Relaxed structures from a DFT study of the reaction O-H* + PO(OMe)3 → O-PO(OMe)2* + MeOH (first ligand exchange) on α-cristobalite SiO2(101) with 4.9 single silanols per nm²

They can include metastable forms and reference structures, such as a clean host or a free molecule. Learned potentials proposed many of the starting structures, and made any amorphous part.

A slab (C2H21O67PSi32), relaxed in r2SCAN+rVV10 with the first 40 atoms held:
123
Lattice="12.8567 0 0 -2.0524 12.6918 0 0 0 27.5" pbc="T T F"
H 7.08 2.814 6
H 3.353 5.987 6
H -0.375 9.16 6
H 8.755 12.333 6
H 1.73 0.184 6.474
H 10.859 3.357 6.474
H 7.132 6.53 6.474
H 3.405 9.703 6.474
O 5.86 1.102 7.332
O 2.133 4.275 7.332
O 11.262 7.448 7.332
O 7.535 10.621 7.332
Si 6.589 2.542 7.355
Si 2.862 5.715 7.355
Si -0.866 8.888 7.355
Si 8.264 12.061 7.355
Si 2.254 0.295 7.843
O 9.267 0.518 7.773
Si 11.383 3.467 7.843
O 5.539 3.691 7.773
Si 7.656 6.64 7.843
O 1.812 6.864 7.773
Si 3.929 9.813 7.843
O 10.941 10.037 7.773
O 0 2.816 7.898
O 9.129 5.989 7.898
O 5.402 9.162 7.898
O 1.675 12.335 7.898
Si 5.232 0.017 8.345
O 2.383 1.84 8.29
Si 1.505 3.19 8.345
O 11.512 5.013 8.29
Si 10.634 6.363 8.345
O 7.785 8.186 8.29
Si 6.907 9.536 8.345
O 4.058 11.358 8.29
O 7.806 2.577 8.414
O 4.078 5.75 8.414
O 0.351 8.923 8.414
O 9.481 12.096 8.414
Si 1.646 8.063 8.846
Si 10.774 11.24 8.837
Si 9.11 1.718 8.859
O 10.409 2.678 8.862
Si 5.379 4.894 8.858
O 6.681 5.849 8.862
O 2.949 9.021 8.868
O -0.77 12.184 8.869
O 5.21 0.608 9.845
O 1.556 3.844 9.816
O 10.675 7.018 9.817
O 6.946 10.167 9.831
O 1.421 7.469 10.331
O 10.507 10.662 10.317
O 8.973 1.144 10.366
O 5.206 4.345 10.368
O 9.315 5.298 11.231
O 0.266 2.093 11.255
Si 0.954 3.557 11.278
Si 10.061 6.732 11.276
O 5.538 8.532 11.311
Si 6.362 9.927 11.313
Si 4.698 0.437 11.362
O 1.909 11.693 11.547
O -0.128 4.699 11.642
O 3.663 1.616 11.72
O 9.022 7.903 11.661
O 5.367 11.133 11.703
Si 1.987 7.599 11.837
O -0.252 10.141 11.784
Si -1.728 10.807 11.794
Si 9.525 1.342 11.883
Si 5.739 4.542 11.891
O 3.469 6.986 11.939
O 11.013 0.743 12.079
O 7.215 3.916 12.062
O -1.534 12.346 12.244
O 5.969 0.546 12.344
O 9.607 2.905 12.272
O 5.852 6.101 12.31
O 2.113 9.16 12.272
Si 1.213 10.489 12.341
Si 12.566 1.053 12.37
O 2.13 3.648 12.379
Si 8.756 4.273 12.361
O 11.254 6.758 12.368
Si 4.963 7.446 12.367
O 7.554 9.908 12.404
Si 3.432 2.792 12.821
Si -0.324 5.856 12.759
O 0.986 6.808 12.831
Si 8.871 9.05 12.799
O 10.162 10.033 12.826
Si 5.161 12.307 12.802
O 8.538 0.538 12.875
O 4.723 3.76 12.871
O 8.902 4.962 13.827
O -0.065 1.682 13.855
O 5.014 8.047 13.874
O 1.017 10.841 13.926
H 5.023 9.002 13.998
H 0.849 1.69 14.18
H 9.795 5.017 14.191
O -0.692 5.192 14.198
O 4.813 11.62 14.227
O 3.044 2.181 14.265
O 8.76 8.42 14.281
H -0.291 4.344 14.413
H 8.332 7.564 14.374
H 3.625 1.501 14.659
H 4.05 12.028 14.681
H -1.36 10.764 15.023
H 2.502 9.016 15.15
O 2.366 12.628 15.126
P 1.305 11.607 15.253
O -0.042 12.251 15.697
C -1.244 11.456 15.856
H 10.788 12.163 15.863
C 2.632 9.53 16.103
H 3.594 10.041 16.13
O 1.56 10.478 16.31
H -1.191 10.913 16.797
H 2.565 8.816 16.918

A slab (C2H21O67PSi32), relaxed in r2SCAN+rVV10 with the first 40 atoms held:
123
Lattice="12.8567 0 0 -2.0524 12.6918 0 0 0 27.5" pbc="T T F"
H 7.08 2.814 6
H 3.353 5.987 6
H -0.375 9.16 6
H 8.755 12.333 6
H 1.73 0.184 6.474
H 10.859 3.357 6.474
H 7.132 6.53 6.474
H 3.405 9.703 6.474
O 5.86 1.102 7.332
O 2.133 4.275 7.332
O 11.262 7.448 7.332
O 7.535 10.621 7.332
Si 6.589 2.542 7.355
Si 2.862 5.715 7.355
Si -0.866 8.888 7.355
Si 8.264 12.061 7.355
Si 2.254 0.294 7.843
O 9.266 0.518 7.774
Si 11.383 3.467 7.843
O 5.539 3.691 7.774
Si 7.656 6.64 7.843
O 1.812 6.864 7.774
Si 3.929 9.813 7.843
O 10.942 10.037 7.774
O 0 2.816 7.898
O 9.129 5.989 7.898
O 5.402 9.162 7.898
O 1.675 12.335 7.898
Si 5.232 0.017 8.345
O 2.383 1.84 8.29
Si 1.505 3.19 8.345
O 11.512 5.013 8.29
Si 10.634 6.363 8.345
O 7.785 8.186 8.29
Si 6.907 9.536 8.345
O 4.058 11.358 8.29
O 7.806 2.577 8.414
O 4.078 5.75 8.414
O 0.351 8.923 8.414
O 9.48 12.096 8.414
Si 9.11 1.721 8.848
Si 10.775 11.236 8.848
O 10.408 2.678 8.865
Si 5.379 4.891 8.853
O 6.678 5.85 8.862
Si 1.65 8.064 8.857
O 2.952 9.022 8.863
O -0.773 12.186 8.867
O 5.216 0.639 9.83
O 1.551 3.84 9.82
O 10.677 7.019 9.816
O 6.902 10.184 9.828
O 5.216 4.294 10.346
O 10.515 10.656 10.33
O 8.955 1.144 10.353
O 1.474 7.491 10.358
O 0.193 2.131 11.248
O 9.226 5.352 11.212
Si 4.626 0.444 11.316
Si 0.919 3.578 11.276
Si 10.018 6.762 11.258
O 5.5 8.547 11.313
Si 6.3 9.949 11.304
O 1.85 11.702 11.449
O -0.14 4.751 11.614
O 8.999 7.961 11.609
O 3.613 1.645 11.67
O 5.301 11.161 11.708
Si 11.103 10.816 11.829
Si 9.507 1.387 11.857
Si 5.719 4.524 11.871
Si 1.963 7.681 11.893
O -0.289 10.153 11.88
O 10.966 0.757 12.099
O 7.193 3.906 12.116
O 3.439 7.064 12.112
O 9.608 2.952 12.218
O 5.845 6.097 12.201
O -1.589 12.373 12.227
O 5.885 0.562 12.333
O 2.071 9.234 12.309
Si 12.525 1.076 12.366
O 2.075 3.638 12.403
Si 8.735 4.305 12.351
O 11.18 6.76 12.383
Si 4.979 7.446 12.391
O 7.5 9.98 12.385
Si 1.177 10.582 12.419
Si -0.36 5.892 12.744
Si 5.119 12.384 12.731
Si 3.395 2.788 12.806
O 0.922 6.869 12.834
Si 8.796 9.088 12.755
O 10.094 10.049 12.84
O 8.477 0.623 12.85
O 4.68 3.771 12.85
O -0.111 1.719 13.846
O 8.965 4.973 13.821
O 5.159 8.027 13.897
O 1.033 11.088 13.934
H 9.88 4.957 14.136
H 0.793 1.679 14.191
O 3.052 2.137 14.245
O -0.733 5.192 14.17
H 6.068 8.151 14.201
O 8.428 8.38 14.175
O 4.843 11.779 14.241
H 8.789 7.503 14.339
H 1.633 11.743 14.344
H -0.285 4.368 14.388
H 3.689 1.516 14.646
O 4.744 0.132 15.14
H 3.881 9.477 15.371
H 8.902 0.316 15.516
P 4.052 12.354 15.475
O 6.957 0.813 16.089
H 2.383 10.125 16.112
C 3.448 9.947 16.254
C 8.354 0.62 16.407
O 4.124 11.204 16.53
H 8.713 1.584 16.754
H 3.616 9.325 17.128
H 6.4 12.565 17.193

A slab (C2H21O67PSi32), relaxed in r2SCAN+rVV10 with the first 40 atoms held:
123
Lattice="12.8567 0 0 -2.0524 12.6918 0 0 0 27.5" pbc="T T F"
H 7.08 2.814 6
H 3.353 5.987 6
H -0.375 9.16 6
H 8.755 12.333 6
H 1.73 0.184 6.474
H 10.859 3.357 6.474
H 7.132 6.53 6.474
H 3.405 9.703 6.474
O 5.86 1.102 7.332
O 2.133 4.275 7.332
O 11.262 7.448 7.332
O 7.535 10.621 7.332
Si 6.589 2.542 7.355
Si 2.862 5.715 7.355
Si -0.866 8.888 7.355
Si 8.264 12.061 7.355
Si 2.254 0.294 7.843
O 9.266 0.518 7.774
Si 11.383 3.467 7.843
O 5.539 3.691 7.774
Si 7.656 6.64 7.843
O 1.812 6.864 7.774
Si 3.929 9.813 7.843
O 10.942 10.037 7.774
O 0 2.816 7.898
O 9.129 5.989 7.898
O 5.402 9.162 7.898
O 1.675 12.335 7.898
Si 5.232 0.017 8.345
O 2.383 1.84 8.29
Si 1.505 3.19 8.345
O 11.512 5.013 8.29
Si 10.634 6.363 8.345
O 7.785 8.186 8.29
Si 6.907 9.536 8.345
O 4.058 11.358 8.29
O 7.806 2.577 8.414
O 4.078 5.75 8.414
O 0.351 8.923 8.414
O 9.48 12.096 8.414
Si 9.11 1.721 8.846
Si 10.775 11.236 8.849
O 10.408 2.679 8.865
Si 5.378 4.892 8.853
O 6.679 5.85 8.863
Si 1.649 8.063 8.857
O 2.952 9.021 8.864
O -0.773 12.187 8.867
O 5.219 0.635 9.832
O 1.559 3.847 9.816
O 10.678 7.016 9.817
O 6.895 10.178 9.833
O 8.957 1.14 10.348
O 5.219 4.297 10.349
O 10.516 10.661 10.331
O 1.463 7.482 10.352
O 0.221 2.117 11.231
O 9.225 5.355 11.218
Si 4.643 0.43 11.322
Si 0.931 3.571 11.27
Si 10.025 6.762 11.262
O 5.523 8.532 11.337
Si 6.315 9.937 11.318
O 1.886 11.683 11.464
O -0.14 4.729 11.617
O 9.012 7.961 11.618
O 3.621 1.622 11.682
O 5.313 11.142 11.74
Si 9.524 1.383 11.847
Si -1.737 10.814 11.826
Si 5.724 4.52 11.874
Si 1.967 7.66 11.885
O -0.271 10.153 11.854
O 10.985 0.756 12.073
O 7.198 3.895 12.122
O 3.444 7.036 12.071
O 9.62 2.95 12.205
O 5.848 6.086 12.226
O -1.571 12.37 12.231
O 5.911 0.566 12.329
Si 8.742 4.297 12.348
O 2.078 9.211 12.303
Si 12.542 1.073 12.354
O 2.092 3.636 12.393
O 11.189 6.748 12.383
Si 4.971 7.434 12.403
O 7.524 9.981 12.387
Si 1.191 10.56 12.42
Si -0.355 5.874 12.746
Si 5.142 12.383 12.74
O 8.497 0.625 12.844
Si 3.4 2.776 12.805
O 0.932 6.844 12.83
Si 8.818 9.09 12.766
O 10.119 10.046 12.841
O 4.696 3.748 12.855
O -0.103 1.737 13.826
O 8.965 4.944 13.83
O 5.082 8.005 13.913
O 1.018 11.062 13.931
H 9.883 4.94 14.139
H 0.794 1.684 14.184
O -0.733 5.169 14.168
O 8.465 8.389 14.189
O 3.056 2.137 14.25
H 6.849 2.291 14.307
H 8.812 7.505 14.347
H 5.961 8.205 14.254
O 4.851 11.837 14.269
H -0.316 4.323 14.363
H 1.643 11.67 14.372
H 3.654 1.457 14.62
O 4.709 0.125 15.152
C 6.721 2.327 15.389
P 4.068 12.476 15.459
H 5.72 2.681 15.63
H 7.474 2.979 15.821
O 6.937 1.02 15.978
O 4.271 11.388 16.557
H 2.443 11.462 17.552
C 3.508 11.477 17.777
H 3.77 12.388 18.317
H 3.783 10.606 18.363
